Relaxed structures from a DFT study of these cases:
- an O vacancy near the interface of amorphous HfO2 on amorphous InGaZn4O7
- an O vacancy with added H and F near the interface of amorphous HfO2 on amorphous InGaZn4O7

They can include metastable forms and reference structures, such as a clean host or a free molecule. Learned potentials proposed many of the starting structures, and made any amorphous part.

A periodic cell (FGa11HHf40In11O156Zn44, charge +1, net moment 1 μB), relaxed in r2SCAN:
264
Lattice="11 0 0 0 11 0 0 0 26.5684" pbc="T T T"
O 4.405 8.611 0.101
O 2.968 6.457 0.637
O 10.953 7.12 0.557
In 1.483 2.535 0.855
O 6.77 8.972 0.921
O 9.713 9.498 0.886
Zn 7.337 7.115 1.123
Zn 0.129 10.809 1.057
O 6.175 5.556 1.312
O 1.893 9.99 1.275
Zn 2.875 8.37 1.417
Zn 5.895 1.803 1.456
O 1.293 4.492 1.474
O 5.184 10.982 1.521
In 7.982 10.512 1.602
O 10.852 1.582 2.018
Zn 4.418 5.99 1.968
Zn 3.324 0.058 2.107
Zn 10.155 7.915 2.189
O 7.786 1.448 2.307
O 2.622 1.846 2.471
Zn 5.534 9.14 2.518
O 5.374 3.263 2.578
O 8.89 4.128 2.664
Zn 6.915 4.367 2.697
Ga 9.289 2.365 2.771
O 8.41 7.256 2.791
O 4.224 7.798 2.841
Zn 1.452 5.17 3.232
O 3.436 5.416 3.605
O 0.092 6.497 3.646
O 7.038 9.954 3.588
Zn 0.973 1.83 3.714
In 3.718 3.21 3.748
O 10.26 9.164 3.902
O 3.972 10.555 3.967
In 9.033 5.7 4.122
Zn 5.764 0.233 4.374
O 1.699 3.515 4.437
O 9.942 1.865 4.506
O 2.18 8.335 4.543
Zn 8.195 8.676 4.458
O 7.08 4.871 4.622
Ga 3.62 7.046 4.573
Zn 10.127 10.93 4.698
Ga 0.395 7.939 4.764
O 5.012 2.045 5.027
O 1.261 0.282 5.074
Ga 2.728 10.014 5.143
Zn 6.354 3.349 5.463
O 8.265 7.185 5.679
O 5.046 7.373 5.685
Zn 1.031 4.663 5.923
O 10.037 4.938 5.862
Zn 9.545 3.047 6.095
Zn 6.515 6.129 6.092
O 8.886 10.37 6.088
O 2.359 6.06 6.276
O 5.985 10.835 6.384
Ga 1.174 1.324 6.63
O 0.088 7.913 6.572
O 7.752 2.398 6.728
Zn 5.356 8.97 6.72
Zn 4.658 1.308 6.769
Ga 7.678 0.484 6.906
O 0.436 2.959 6.93
O 5.348 4.483 6.885
O 3.279 9.466 6.859
In 9.464 6.535 7.319
Zn 10.182 9.534 7.331
O 2.84 1.106 7.403
Zn 3.691 5.252 7.461
Zn 1.975 7.619 7.54
O 0.13 0.235 7.709
O 7.634 5.495 7.986
O 6.343 8.315 8.336
In 6.605 3.61 8.396
Ga 2.653 10.425 8.43
O 5.202 2.007 8.529
O 7.704 0.244 8.728
Zn 0.62 3.842 8.714
O 10.704 5.551 8.737
O 3.487 6.852 8.837
O 9.423 8.369 8.751
O 2.585 4.09 8.912
O 1.498 9.032 8.871
Zn 3.309 2.31 9.229
Ga 0.234 0.887 9.433
Zn 4.62 8.32 9.407
Zn 5.764 0.479 9.537
In 6.708 6.415 9.607
O 4.199 10.22 9.565
In 7.719 9.305 9.733
O 2.036 0.739 9.839
O 10.62 2.546 9.807
O 5.326 4.85 10.088
In 10.945 8.908 10.288
Zn 8.307 1.333 10.403
O 7.354 3.062 10.419
In 3.271 5.478 10.431
O 10.102 10.859 10.415
Ga 10.268 5.875 10.461
O 8.417 6.091 10.884
O 5.997 7.954 10.856
O 4.034 2.017 11.139
O 0.474 7.091 11.141
O 6.9 10.998 11.063
Zn 5.546 3.299 11.343
O 8.857 8.87 11.51
In 3.323 10.895 11.472
Zn 8.393 4.224 11.608
O 10.39 4.499 11.716
Zn 10.752 2.575 11.756
O 1.583 9.743 11.942
O 2.236 4.596 12.091
O 3.681 6.796 12.166
Zn 2.03 7.887 12.205
Zn 2.627 2.706 12.297
Zn 9.407 10.594 12.26
O 9.059 1.558 12.383
Zn 8.324 7.33 12.524
Ga 5.137 7.854 12.559
O 4.7 9.671 12.602
Zn 6.539 10.357 12.754
O 1.011 1.768 12.96
Zn 0.492 5.431 13.073
O 5.152 3.923 13.227
O 6.564 7.015 13.426
O 3.691 0.791 13.568
O 8.159 4.091 13.55
Zn 3.437 5.124 13.597
Zn 0.999 10.691 13.675
O 1.381 7.057 13.826
Zn 6.486 5.095 13.939
O 9.54 6.623 13.89
O 10.174 9.899 13.902
F 6.635 1.703 13.957
Ga 8.511 2.349 13.985
H 2.861 0.883 14.06
O 7.151 9.599 14.337
O 2.908 3.072 14.377
Zn 10.737 8.052 14.396
O 10.859 4.214 14.607
Zn 4.226 10.109 14.698
Hf 4.776 2.388 14.772
O 4.551 8.117 14.759
O 2.257 9.621 14.852
Hf 1.031 2.623 15.003
O 9.537 1.579 15.276
Hf 9.252 5.234 15.366
O 3.108 5.676 15.447
Hf 8.787 10.276 15.437
O 1.14 0.739 15.489
Hf 2.586 7.644 15.462
O 7.245 5.856 15.621
Hf 6.523 7.814 15.561
O 4.809 0.725 15.99
O 5.058 3.77 16.116
O 8.498 8.331 16.128
O 8.166 3.693 16.213
O 0.673 7.901 16.201
O 7.561 0.53 16.461
O 10.31 9.971 16.657
O 1.779 3.28 16.774
Hf 1.375 10.236 16.877
O 5.425 6.621 17.048
O 5.9 9.154 16.993
O 9.797 6.001 17.115
Hf 3.323 4.635 17.204
O 2.946 8.8 17.188
Hf 8.724 2.062 17.34
Hf 6.618 4.761 17.441
Hf 10.158 7.986 17.545
Hf 5.879 0.126 17.656
O 1.968 0.7 18.053
O 10.238 3.501 18.11
Hf 4.509 7.975 18.208
O 10.22 1.011 18.298
O 2.951 6.283 18.294
O 7.276 2.985 18.412
Hf 0.916 2.294 18.529
O 4.886 4.339 18.525
O 0.416 9.341 18.685
O 7.704 5.871 18.759
O 7.591 0.45 18.917
O 8.765 8.714 18.913
O 4.779 9.933 18.964
O 5.107 1.533 19.186
O 2.333 3.844 19.154
Hf 9.59 5.131 19.213
O 0.204 6.756 19.228
Hf 9.39 10.628 19.609
O 5.646 7.459 19.844
Hf 4.207 3.264 20.108
Hf 1.816 5.692 20.102
Hf 7.682 7.721 20.31
Hf 7.246 2.063 20.387
O 0.685 2.017 20.524
O 8.677 3.697 20.461
Hf 1.136 8.864 20.453
Hf 4.396 0.022 20.564
O 2.752 7.579 20.625
O 2.434 10.379 20.607
O 10.985 4.677 20.745
O 9.027 1.178 20.849
O 8.998 6.438 20.956
O 5.9 3.473 21.12
O 10.902 10.398 21.077
O 3.384 1.712 21.217
O 3.523 4.968 21.204
O 8.371 9.559 21.274
O 6.212 0.537 21.4
Hf 10.084 2.781 21.585
Hf 4.708 7.419 21.693
Hf 1.623 0.778 21.914
O 4.735 9.486 21.888
O 10.983 8.004 22.057
O 6.733 8.02 22.165
O 1.403 5.941 22.323
Hf 10.199 5.934 22.52
O 5.75 5.917 22.618
O 7.8 2.541 22.669
Hf 6.62 10.068 22.725
O 1.686 3.176 22.91
Hf 9.931 9.895 22.888
O 10.843 1.17 22.965
Hf 6.534 4.105 23.008
O 1.62 9.736 23.036
Hf 2.894 4.622 23.143
O 10.292 3.976 23.222
O 3.587 7.35 23.375
O 8.269 5.507 23.458
Hf 1.554 7.712 23.482
O 4.608 3.502 23.634
O 8.31 10.91 23.559
O 2.384 0.978 23.841
O 8.872 8.276 23.776
Hf 7.124 7.11 24.11
O 5.74 0.611 24.214
Hf 0.52 2.462 24.53
O 10.953 6.734 24.479
O 6.095 8.92 24.499
Hf 7.748 1.518 24.664
O 2.442 5.692 24.822
O 10.781 9.712 24.784
Hf 4.079 1.895 24.871
Zn 9.138 4.157 24.928
O 7.191 3.593 24.988
O 9.539 2.109 25.118
Hf 1.863 10.423 25.094
O 5.617 6.109 25.233
O 2.13 8.39 25.31
Hf 3.922 7.144 25.467
O 2.403 2.951 25.569
O 10.983 4.12 25.747
Hf 9.857 8.12 25.669
O 3.697 0.048 25.791
O 8.188 7.035 25.919
O 0.817 0.918 26.062
Hf 5.58 10.186 26.074
O 7.307 0.378 26.308
Zn 5.922 4.407 26.287
O 5.13 2.606 26.386
Hf 1.1 5.657 26.408

A periodic cell (FGa11HHf40In11O156Zn44, charge +1, net moment 1 μB), relaxed in r2SCAN:
264
Lattice="11 0 0 0 11 0 0 0 26.5684" pbc="T T T"
O 4.408 8.602 0.097
O 2.971 6.448 0.628
O 10.957 7.116 0.555
In 1.499 2.524 0.854
O 6.77 8.966 0.92
O 9.716 9.495 0.881
Zn 7.34 7.11 1.121
Zn 0.135 10.803 1.055
O 6.176 5.554 1.31
O 1.895 9.984 1.285
Zn 2.877 8.364 1.417
Zn 5.894 1.794 1.457
O 1.3 4.484 1.469
O 5.184 10.973 1.525
In 7.984 10.507 1.601
O 10.862 1.577 2.013
Zn 4.421 5.992 1.972
Zn 3.325 0.046 2.123
Zn 10.162 7.915 2.188
O 7.792 1.444 2.302
O 2.627 1.839 2.475
Zn 5.535 9.13 2.522
O 5.377 3.259 2.572
O 8.898 4.125 2.65
Zn 6.922 4.359 2.688
Ga 9.296 2.361 2.763
O 8.415 7.253 2.784
O 4.216 7.797 2.842
Zn 1.452 5.168 3.227
O 3.437 5.412 3.6
O 0.099 6.505 3.64
O 7.039 9.95 3.586
Zn 0.975 1.826 3.719
In 3.723 3.209 3.747
O 10.253 9.168 3.904
O 3.971 10.561 3.986
In 9.042 5.696 4.111
Zn 5.769 0.233 4.374
O 1.702 3.514 4.433
O 9.944 1.867 4.502
O 2.176 8.348 4.539
Zn 8.2 8.675 4.453
O 7.093 4.863 4.61
Ga 3.599 7.038 4.586
Zn 10.121 10.932 4.712
Ga 0.394 7.947 4.764
O 5.019 2.05 5.025
O 1.254 0.283 5.089
Ga 2.725 10.018 5.16
Zn 6.364 3.349 5.464
O 8.269 7.182 5.67
O 5.047 7.377 5.669
Zn 1.045 4.666 5.918
O 10.051 4.943 5.852
Zn 9.552 3.052 6.093
Zn 6.519 6.132 6.064
O 8.889 10.37 6.107
O 2.374 6.082 6.246
O 5.99 10.837 6.383
Ga 1.166 1.327 6.645
O 0.091 7.924 6.575
O 7.761 2.395 6.73
Zn 5.359 8.973 6.699
Zn 4.655 1.303 6.761
Ga 7.679 0.481 6.925
O 0.439 2.97 6.931
O 5.367 4.505 6.875
O 3.266 9.46 6.878
In 9.477 6.543 7.306
O 2.838 1.105 7.404
Zn 3.704 5.273 7.441
Zn 10.19 9.541 7.357
Zn 1.976 7.635 7.549
O 0.107 0.26 7.731
O 7.673 5.473 7.965
O 6.352 8.317 8.304
In 6.617 3.607 8.388
O 5.208 2.018 8.507
Ga 2.644 10.431 8.458
Zn 0.621 3.866 8.713
O 10.725 5.585 8.732
O 7.689 0.247 8.753
O 3.485 6.861 8.83
O 9.419 8.384 8.778
O 2.59 4.114 8.858
O 1.47 9.045 8.886
Zn 3.293 2.328 9.193
Zn 4.624 8.334 9.366
Zn 5.759 0.499 9.535
Ga 0.231 0.913 9.454
In 6.728 6.42 9.546
O 4.204 10.231 9.571
O 2.033 0.745 9.841
O 10.655 2.582 9.833
In 7.707 9.317 9.754
O 5.348 4.865 10.053
In 10.927 8.949 10.327
O 7.365 3.07 10.423
In 3.282 5.446 10.409
Ga 10.257 5.912 10.448
Zn 8.284 1.33 10.471
O 10.087 10.92 10.464
O 6.047 7.964 10.8
O 8.41 6.125 10.871
O 6.857 0.026 11.103
O 3.997 2.103 11.07
O 0.465 7.113 11.169
Zn 5.542 3.31 11.32
O 8.865 8.918 11.532
In 3.377 10.97 11.493
Zn 8.393 4.251 11.599
O 10.391 4.535 11.705
Zn 10.726 2.602 11.78
O 1.616 9.791 11.939
O 2.249 4.556 12.074
O 3.68 6.777 12.113
Zn 2.089 7.943 12.158
Zn 9.388 10.64 12.317
Zn 2.653 2.632 12.399
Ga 5.156 7.813 12.446
O 9.042 1.599 12.485
Zn 8.283 7.37 12.511
O 4.652 9.581 12.551
Zn 6.425 10.418 12.803
O 0.949 1.786 13.041
Zn 0.588 5.507 12.961
O 5.131 3.909 13.197
O 6.506 7.001 13.413
O 3.899 0.855 13.47
O 8.189 4.17 13.541
Zn 3.434 5.074 13.597
Zn 1.085 10.774 13.642
O 1.425 7.134 13.79
Zn 6.447 5.064 13.945
O 9.497 6.756 13.899
O 10.217 9.977 13.95
F 6.714 1.788 14.076
Ga 8.543 2.442 14.101
O 7.146 9.57 14.311
O 2.845 3.093 14.412
Zn 10.799 8.104 14.362
Zn 4.075 10.175 14.542
O 10.937 4.445 14.572
Hf 4.716 2.315 14.707
O 4.499 8.205 14.832
O 2.16 9.661 14.924
Hf 0.886 2.767 14.988
O 9.843 1.873 15.312
Hf 9.218 5.317 15.294
O 3.095 5.692 15.427
Hf 2.583 7.646 15.464
Hf 6.457 7.819 15.537
Hf 8.778 10.145 15.454
O 1.317 0.833 15.643
O 7.206 5.87 15.6
H 2.276 0.963 15.762
O 4.773 0.782 16.068
O 8.162 3.676 16.126
O 5.038 3.795 16.076
O 0.665 7.841 16.222
O 8.469 8.286 16.152
O 7.68 0.567 16.37
O 10.334 9.932 16.674
O 1.728 3.304 16.775
O 5.399 6.636 17.03
O 5.948 9.168 17.01
Hf 1.362 10.138 17.017
O 9.735 5.959 17.097
Hf 3.325 4.622 17.163
O 2.921 8.778 17.235
Hf 8.787 2.095 17.328
Hf 6.598 4.746 17.389
Hf 5.914 0.137 17.628
Hf 10.16 7.907 17.566
O 1.998 0.663 18.106
O 10.24 3.482 18.137
Hf 4.524 7.987 18.207
O 10.263 0.979 18.286
O 2.951 6.261 18.293
O 7.32 3.012 18.375
Hf 0.933 2.28 18.533
O 4.89 4.34 18.502
O 0.446 9.261 18.735
O 7.674 5.878 18.751
O 7.621 0.468 18.859
O 8.778 8.707 18.91
O 4.781 9.975 18.933
O 5.169 1.557 19.198
O 2.337 3.829 19.151
Hf 9.55 5.112 19.212
O 0.156 6.662 19.163
Hf 9.388 10.623 19.606
O 5.633 7.471 19.841
Hf 4.219 3.287 20.094
Hf 1.805 5.683 20.072
Hf 7.677 7.711 20.293
Hf 7.236 2.07 20.356
O 0.672 2.033 20.526
O 8.65 3.697 20.476
Hf 1.176 8.905 20.538
Hf 4.421 0.045 20.553
O 2.742 7.57 20.625
O 2.454 10.415 20.629
O 9.013 1.181 20.826
O 10.957 4.672 20.762
O 8.989 6.433 20.948
O 5.91 3.483 21.116
O 10.894 10.423 21.079
O 3.397 1.736 21.194
O 3.515 4.966 21.198
O 8.369 9.559 21.264
O 6.234 0.539 21.392
Hf 10.058 2.778 21.595
Hf 4.707 7.418 21.697
Hf 1.632 0.826 21.915
O 4.748 9.491 21.867
O 10.977 7.99 22.056
O 6.737 8.012 22.156
O 1.4 5.927 22.32
Hf 10.198 5.918 22.504
O 5.745 5.914 22.616
O 7.813 2.542 22.677
Hf 6.633 10.059 22.714
O 1.685 3.142 22.899
Hf 9.938 9.897 22.893
O 10.843 1.168 22.974
Hf 6.538 4.104 23.005
O 1.603 9.707 23.004
Hf 2.884 4.603 23.133
O 10.291 3.966 23.235
O 8.268 5.505 23.448
O 3.586 7.358 23.374
Hf 1.546 7.686 23.493
O 4.606 3.498 23.628
O 8.316 10.913 23.553
O 2.416 0.95 23.824
O 8.866 8.288 23.78
Hf 7.126 7.108 24.107
O 5.741 0.614 24.21
Hf 0.505 2.463 24.541
O 10.944 6.724 24.481
O 6.096 8.92 24.49
Hf 7.746 1.516 24.665
O 2.433 5.691 24.806
O 10.789 9.706 24.782
Hf 4.088 1.887 24.867
Zn 9.132 4.161 24.936
O 7.191 3.593 24.989
O 9.535 2.103 25.135
Hf 1.87 10.417 25.079
O 5.62 6.106 25.228
O 2.132 8.387 25.309
Hf 3.924 7.136 25.463
O 2.398 2.945 25.556
Hf 9.855 8.117 25.67
O 3.699 0.042 25.794
O 10.977 4.12 25.751
O 8.19 7.026 25.915
O 0.825 0.908 26.052
Hf 5.58 10.178 26.074
O 7.305 0.37 26.307
Zn 5.922 4.403 26.289
O 5.129 2.602 26.385
Hf 1.101 5.652 26.408

A periodic cell (FGa11HHf40In11O156Zn44), relaxed in r2SCAN:
264
Lattice="11 0 0 0 11 0 0 0 26.5684" pbc="T T T"
O 4.404 8.608 0.149
O 10.956 7.107 0.554
O 2.962 6.468 0.667
In 1.459 2.503 0.86
O 6.785 8.958 0.913
O 9.72 9.485 0.87
Zn 7.342 7.093 1.104
Zn 0.156 10.774 1.055
O 6.175 5.537 1.319
Zn 5.898 1.783 1.438
O 1.291 4.47 1.477
Zn 2.863 8.355 1.45
O 1.871 9.958 1.457
O 5.172 10.966 1.532
In 7.993 10.503 1.586
O 10.849 1.557 2.035
Zn 4.426 6.003 1.978
Zn 3.326 0.045 2.159
Zn 10.157 7.91 2.174
O 7.791 1.431 2.313
O 2.611 1.837 2.49
Zn 5.542 9.123 2.491
O 5.388 3.229 2.593
O 8.894 4.113 2.675
Zn 6.918 4.351 2.697
Ga 9.29 2.349 2.78
O 8.416 7.242 2.781
O 4.238 7.794 2.881
Zn 1.462 5.174 3.218
O 3.442 5.411 3.614
O 7.039 9.945 3.582
Zn 0.97 1.818 3.735
In 3.717 3.201 3.74
O 0.101 6.501 3.651
O 10.238 9.168 3.908
O 3.963 10.579 4.026
In 9.035 5.697 4.12
Zn 5.772 0.216 4.383
O 1.699 3.519 4.428
Zn 8.194 8.671 4.446
O 9.933 1.862 4.522
O 7.086 4.858 4.627
Ga 3.607 7.04 4.602
O 2.174 8.345 4.56
Zn 10.102 10.925 4.736
Ga 0.387 7.952 4.763
O 5.005 2.042 5.038
O 1.228 0.274 5.12
Ga 2.711 10.019 5.179
Zn 6.346 3.34 5.462
O 8.264 7.186 5.667
O 5.036 7.359 5.716
Zn 1.03 4.681 5.898
O 10.032 4.952 5.862
Zn 9.534 3.059 6.105
Zn 6.521 6.125 6.095
O 8.882 10.372 6.138
O 2.356 6.084 6.262
O 5.993 10.831 6.39
O 0.075 7.933 6.569
Ga 1.126 1.325 6.675
O 7.745 2.393 6.743
Zn 5.352 8.971 6.729
Zn 4.632 1.273 6.763
O 0.436 2.989 6.897
O 5.334 4.487 6.867
O 3.272 9.468 6.887
Ga 7.673 0.477 6.965
In 9.459 6.573 7.322
O 2.807 1.103 7.406
Zn 10.207 9.553 7.404
Zn 3.698 5.298 7.459
Zn 1.941 7.644 7.571
O 0.02 0.32 7.762
O 7.632 5.49 7.934
O 6.348 8.317 8.317
In 6.554 3.608 8.391
O 5.178 1.988 8.499
Ga 2.642 10.434 8.469
Zn 0.646 3.918 8.659
O 10.723 5.618 8.721
O 7.673 0.248 8.792
O 3.448 6.897 8.84
O 9.4 8.389 8.782
O 1.388 9.107 8.831
O 2.608 4.129 8.854
Zn 3.274 2.326 9.203
Zn 4.639 8.331 9.406
Ga 0.204 0.917 9.505
Zn 5.741 0.529 9.613
In 6.767 6.387 9.586
O 4.196 10.23 9.562
O 2.022 0.738 9.847
O 10.761 2.635 9.78
In 7.684 9.307 9.791
O 5.305 4.887 10.01
O 7.288 3.099 10.354
In 3.248 5.478 10.419
In 10.933 8.99 10.393
Zn 8.229 1.345 10.505
Ga 10.309 5.953 10.463
O 10.06 10.94 10.547
O 6.071 7.922 10.799
O 8.443 6.042 10.871
O 4.024 2.078 11.056
O 0.558 7.152 11.098
O 6.837 10.987 11.162
Zn 5.54 3.37 11.34
O 8.883 8.825 11.501
In 3.346 10.949 11.509
Zn 8.505 4.136 11.642
Zn 10.945 2.718 11.71
O 10.495 4.613 11.711
O 1.59 9.787 11.922
O 9.101 2.11 12.136
O 2.274 4.545 12.076
O 3.704 6.734 12.119
Zn 2.142 7.965 12.213
Zn 2.725 2.664 12.373
O 4.505 9.452 12.438
Zn 9.2 10.57 12.35
Zn 8.312 7.285 12.528
Ga 5.186 7.778 12.466
Zn 6.116 10.606 12.917
O 1.046 1.76 12.955
Zn 0.589 5.467 13.088
O 5.136 3.951 13.19
O 4.387 0.742 13.398
O 6.534 6.958 13.403
H 8.326 0.367 13.547
O 8.239 4.19 13.627
Zn 3.481 5.111 13.584
Zn 1.031 10.759 13.677
O 1.445 7.106 13.8
Ga 8.61 2.369 13.902
O 9.552 6.675 13.894
O 10.255 9.864 13.867
Zn 6.497 5.027 14.007
F 6.742 1.973 14.122
Zn 10.796 8.075 14.34
O 6.929 9.551 14.342
O 2.93 2.953 14.364
O 10.975 4.34 14.641
Zn 4.112 10.186 14.69
Hf 4.773 2.288 14.773
O 4.481 8.158 14.815
O 2.232 9.647 14.875
Hf 0.997 2.607 15.003
O 9.716 1.875 15.271
Hf 9.286 5.268 15.349
Hf 8.689 10.268 15.264
O 3.081 5.662 15.416
O 1.089 0.744 15.533
Hf 2.581 7.644 15.494
Hf 6.439 7.821 15.531
O 7.245 5.903 15.636
O 8.448 8.352 16.036
O 4.778 0.74 16.095
O 5.093 3.808 16.076
O 0.644 7.963 16.198
O 8.196 3.804 16.298
O 7.619 0.569 16.396
O 10.2 10.039 16.578
O 1.817 3.256 16.766
Hf 1.296 10.24 16.86
O 5.912 9.118 17.034
O 5.356 6.585 17.051
Hf 3.361 4.607 17.158
O 9.803 6.064 17.151
O 2.892 8.788 17.24
Hf 8.773 2.098 17.263
Hf 6.613 4.753 17.414
Hf 10.02 8.084 17.419
Hf 5.916 0.087 17.658
O 1.938 0.669 18.071
O 10.285 3.539 18.109
Hf 4.476 7.956 18.218
O 10.207 1.048 18.302
O 2.94 6.234 18.276
O 7.277 2.911 18.373
Hf 0.936 2.289 18.523
O 4.89 4.282 18.522
O 0.25 9.407 18.657
O 7.688 5.852 18.786
O 7.582 0.359 18.911
O 8.697 8.685 18.889
O 4.779 9.916 18.959
O 5.132 1.501 19.215
O 2.348 3.801 19.178
Hf 9.585 5.129 19.204
O 0.324 6.861 19.38
Hf 9.406 10.599 19.557
O 5.636 7.43 19.845
Hf 4.213 3.225 20.101
Hf 1.864 5.671 20.087
Hf 7.237 2.006 20.325
Hf 7.668 7.678 20.294
O 8.668 3.661 20.42
Hf 1.071 8.748 20.356
O 0.675 1.992 20.531
O 2.79 7.566 20.59
O 2.414 10.292 20.552
Hf 4.374 10.973 20.556
O 10.978 4.665 20.74
O 9.016 1.127 20.831
O 9.015 6.42 20.948
O 5.915 3.417 21.121
O 10.91 10.339 21.06
O 3.352 1.659 21.195
O 3.584 4.986 21.191
O 8.384 9.515 21.273
O 6.206 0.494 21.398
Hf 10.053 2.737 21.565
Hf 4.7 7.389 21.682
Hf 1.605 0.685 21.85
O 4.716 9.451 21.902
O 10.978 7.998 22.072
O 6.723 7.992 22.162
O 1.426 5.952 22.317
Hf 10.243 5.889 22.477
O 5.756 5.884 22.643
O 7.852 2.515 22.675
Hf 6.602 10.042 22.723
Hf 9.894 9.864 22.841
O 10.858 1.145 22.945
O 1.758 3.269 22.98
Hf 6.566 4.068 22.983
O 1.687 9.725 23.026
Hf 2.981 4.691 23.149
O 10.317 3.934 23.204
O 8.288 5.48 23.442
O 3.576 7.277 23.371
Hf 1.548 7.718 23.476
O 4.644 3.484 23.643
O 8.294 10.879 23.563
O 2.361 1 23.804
O 8.845 8.261 23.783
Hf 7.119 7.072 24.095
O 5.736 0.582 24.22
Hf 0.562 2.459 24.49
O 10.969 6.71 24.48
O 6.056 8.878 24.51
Hf 7.769 1.503 24.656
O 10.8 9.657 24.73
Hf 4.07 1.886 24.859
Zn 9.157 4.133 24.902
O 2.475 5.668 24.874
O 7.202 3.575 24.981
Hf 1.857 10.425 25.027
O 9.559 2.085 25.103
O 5.609 6.104 25.257
O 2.157 8.402 25.303
Hf 3.922 7.155 25.484
O 2.412 2.899 25.613
Hf 9.858 8.091 25.642
O 10.999 4.096 25.743
O 3.682 0.023 25.77
O 8.195 6.994 25.911
O 0.818 0.874 26.061
Hf 5.57 10.174 26.064
O 7.293 0.375 26.316
Zn 5.919 4.392 26.268
O 5.132 2.59 26.381
Hf 1.101 5.636 26.409
